Relaxed structures: ErSi on BAs(110)

The contact is strained to fit the semiconductor's face, in one or more orientations, and the learned potential PET-MAD chose the terminations. DFT then relaxed each cell, with the semiconductor's middle held.

A periodic cell with two interfaces (As26B23Er11Si7), relaxed in r2SCAN:
67
Lattice="3.3845 4.7864 0 -3.3845 4.7864 0 1.1602 -0.0405 34.3225" pbc="T T T"
B -1.692 2.393 0
B 1.692 2.393 0
As 0 3.59 0
As 0 8.376 0
B 0 4.786 1.692
B 3.385 4.786 1.692
As -1.692 5.983 1.692
As 1.692 5.983 1.692
B 1.692 2.393 3.385
As 0 3.59 3.385
B 1.692 7.18 3.385
As 0 8.376 3.385
As 1.692 5.979 5.039
B 0.005 4.785 5.072
B 3.388 4.788 5.094
As -1.684 5.991 5.099
As -0.007 3.575 6.749
B 1.685 7.178 6.678
B 1.712 2.409 6.814
As 0.027 8.382 6.8
As 1.722 5.97 8.298
B -0.032 4.731 8.448
B 3.394 4.819 8.501
As -1.677 6.016 8.541
As -0.164 3.499 10.162
B 1.62 2.499 10.361
As 3.042 4.11 10.451
Er 0.593 6.251 10.694
Si 1.466 1.759 12.39
Er -0.925 3.692 12.793
Er 2.553 4.572 13.236
Si 0.294 6.541 13.517
Si 0.114 4.737 15.235
Er 1.251 1.949 15.294
Er 1.238 7.781 15.988
Si 2.386 4.97 16.133
Si 2.198 3.162 17.87
Er -0.029 5.155 18.074
Er -0.072 1.374 18.646
Si 1.084 8.152 18.846
Si 0.827 6.224 20.583
Er 2.129 3.496 20.756
Er -1.298 4.39 21.376
As -0.042 1.647 21.531
Er 1.084 5.991 23.546
As -1.796 3.953 24.006
Er 0.939 2.526 24.113
B 1.145 4.667 25.777
B -2.159 4.77 25.872
As 2.835 5.854 25.904
As -0.499 6.026 25.912
As 1.161 3.549 27.537
B -0.521 2.334 27.565
B -0.503 7.179 27.599
As 1.198 8.339 27.557
B 1.163 4.749 29.24
B -2.203 4.753 29.245
As 2.862 5.939 29.253
As -0.519 5.959 29.259
B -0.532 2.353 30.938
As 1.16 3.549 30.938
B -0.532 7.139 30.938
As 1.16 8.336 30.938
B -2.224 4.746 32.63
B 1.16 4.746 32.63
As -0.532 5.943 32.63
As 2.853 5.943 32.63
